Relaxed structures: monolayer WSSe (S side down) on PtTe2

The learned potential PET-MAD placed the sheet on the contact. DFT then relaxed the sheet and the contact's outer planes.

The sheet on a slab of the contact (Pt32S25Se25Te64W25), relaxed in r2SCAN+rVV10:
171
Lattice="16.165 0 0 -8.0825 13.9993 0 0 0 28.9995" pbc="T T F"
Te 0 2.333 7.144
Te 4.041 2.333 7.144
Te 8.083 2.333 7.144
Te 12.124 2.333 7.144
Te -2.021 5.833 7.144
Te 2.021 5.833 7.144
Te 6.062 5.833 7.144
Te 10.103 5.833 7.144
Te -4.041 9.333 7.144
Te 0 9.333 7.144
Te 4.041 9.333 7.144
Te 8.083 9.333 7.144
Te -6.062 12.833 7.144
Te -2.021 12.833 7.144
Te 2.021 12.833 7.144
Te 6.062 12.833 7.144
Pt 2.021 1.167 8.531
Pt 6.062 1.167 8.531
Pt 10.103 1.167 8.531
Pt 14.144 1.167 8.531
Pt 0 4.666 8.531
Pt 4.041 4.666 8.531
Pt 8.082 4.666 8.531
Pt 12.124 4.666 8.531
Pt -2.021 8.166 8.531
Pt 2.021 8.166 8.531
Pt 6.062 8.166 8.531
Pt 10.103 8.166 8.531
Pt -4.041 11.666 8.531
Pt 0 11.666 8.531
Pt 4.041 11.666 8.531
Pt 8.083 11.666 8.531
Te 0 0 9.87
Te 4.041 0 9.87
Te 8.083 0 9.87
Te 12.124 0 9.87
Te -2.021 3.5 9.87
Te 2.021 3.5 9.87
Te 6.062 3.5 9.87
Te 10.103 3.5 9.87
Te -4.041 7 9.87
Te 0 7 9.87
Te 4.041 7 9.87
Te 8.082 7 9.87
Te -6.062 10.499 9.87
Te -2.021 10.499 9.87
Te 2.021 10.499 9.87
Te 6.062 10.499 9.87
Te 4.04 9.332 12.445
Te 8.078 9.331 12.444
Te 6.059 12.827 12.448
Te 0 2.328 12.462
Te 4.041 2.329 12.461
Te 8.077 2.329 12.461
Te 12.118 2.328 12.462
Te -2.023 5.832 12.467
Te 2.022 5.831 12.459
Te 6.059 5.831 12.451
Te 10.096 5.831 12.459
Te -4.045 9.334 12.459
Te -0.002 9.335 12.459
Te -6.063 12.83 12.455
Te -2.024 12.832 12.462
Te 2.017 12.83 12.455
Pt 2.021 1.16 13.8
Pt 6.059 1.163 13.803
Pt 10.096 1.16 13.8
Pt 14.141 1.157 13.796
Pt 0.002 4.663 13.803
Pt 4.043 4.664 13.797
Pt 8.075 4.664 13.797
Pt 12.116 4.663 13.802
Pt -2.023 8.17 13.802
Pt 2.024 8.168 13.792
Pt 6.059 8.166 13.785
Pt 10.095 8.167 13.792
Pt -4.045 11.666 13.799
Pt -0.002 11.667 13.799
Pt 4.039 11.662 13.787
Pt 8.079 11.661 13.787
Te 2.035 3.492 15.182
Te 6.059 3.497 15.19
Te 10.084 3.492 15.182
Te 14.141 3.485 15.173
Te 0.011 7.009 15.175
Te 4.051 7.005 15.179
Te 8.068 7.005 15.179
Te 12.107 7.009 15.175
Te -2.023 10.512 15.187
Te 2.028 10.502 15.182
Te 6.059 10.494 15.177
Te 10.091 10.502 15.181
Te -4.041 13.995 15.193
Te -0.006 13.995 15.193
Te 4.035 13.98 15.18
Te 8.082 13.98 15.18
S 2.804 1.03 18.622
S 6.065 1.017 18.593
S 9.325 1.03 18.621
S 4.423 3.824 18.619
S 7.706 3.824 18.617
S 2.795 6.602 18.649
S 6.064 6.609 18.601
S 9.334 6.602 18.647
S -5.231 9.382 18.64
S 1.196 9.381 18.641
S 4.437 9.406 18.595
S 7.693 9.406 18.594
S -6.872 12.219 18.607
S -3.637 12.192 18.607
S -0.398 12.191 18.607
S 2.837 12.218 18.607
S 6.065 12.235 18.607
S -0.418 1.05 18.668
S 12.549 1.05 18.667
S -2.017 3.833 18.741
S 1.175 3.83 18.694
S 10.956 3.83 18.692
S -3.61 6.589 18.724
S -0.424 6.589 18.725
S -2.017 9.366 18.67
W 4.446 1.947 20.135
W 7.684 1.947 20.135
W 6.065 4.745 20.137
W 4.444 7.543 20.139
W 7.685 7.543 20.138
W 2.828 10.344 20.139
W 6.065 10.346 20.12
W 9.302 10.344 20.138
W -5.251 13.146 20.136
W -2.018 13.143 20.125
W 1.216 13.146 20.136
W 1.211 1.951 20.196
W 10.919 1.951 20.194
W 14.147 1.953 20.233
W 2.825 4.745 20.186
W 9.304 4.745 20.184
W 1.209 7.541 20.208
W 10.92 7.541 20.206
W -3.632 10.34 20.168
W -0.403 10.34 20.169
W 4.449 13.151 20.153
W 7.681 13.151 20.154
W -0.405 4.746 20.269
W 12.535 4.746 20.267
W -2.017 7.54 20.251
Se 6.065 1.009 21.824
Se 4.466 3.803 21.848
Se 7.665 3.803 21.847
Se 6.065 6.613 21.831
Se 4.456 9.416 21.825
Se 7.675 9.416 21.824
Se -6.862 12.208 21.836
Se -3.631 12.226 21.837
Se -0.404 12.227 21.837
Se 2.827 12.209 21.836
Se 6.065 12.198 21.836
Se -0.388 0.987 21.895
Se 2.852 1.001 21.851
Se 9.278 1.001 21.85
Se 12.518 0.987 21.894
Se 1.244 3.8 21.921
Se 10.886 3.8 21.919
Se -3.65 6.628 21.949
Se 2.856 6.618 21.876
Se 9.274 6.618 21.874
Se -5.262 9.433 21.868
Se -2.018 9.445 21.897
Se 1.227 9.433 21.87
Se -2.018 3.798 21.966
Se -0.386 6.628 21.95
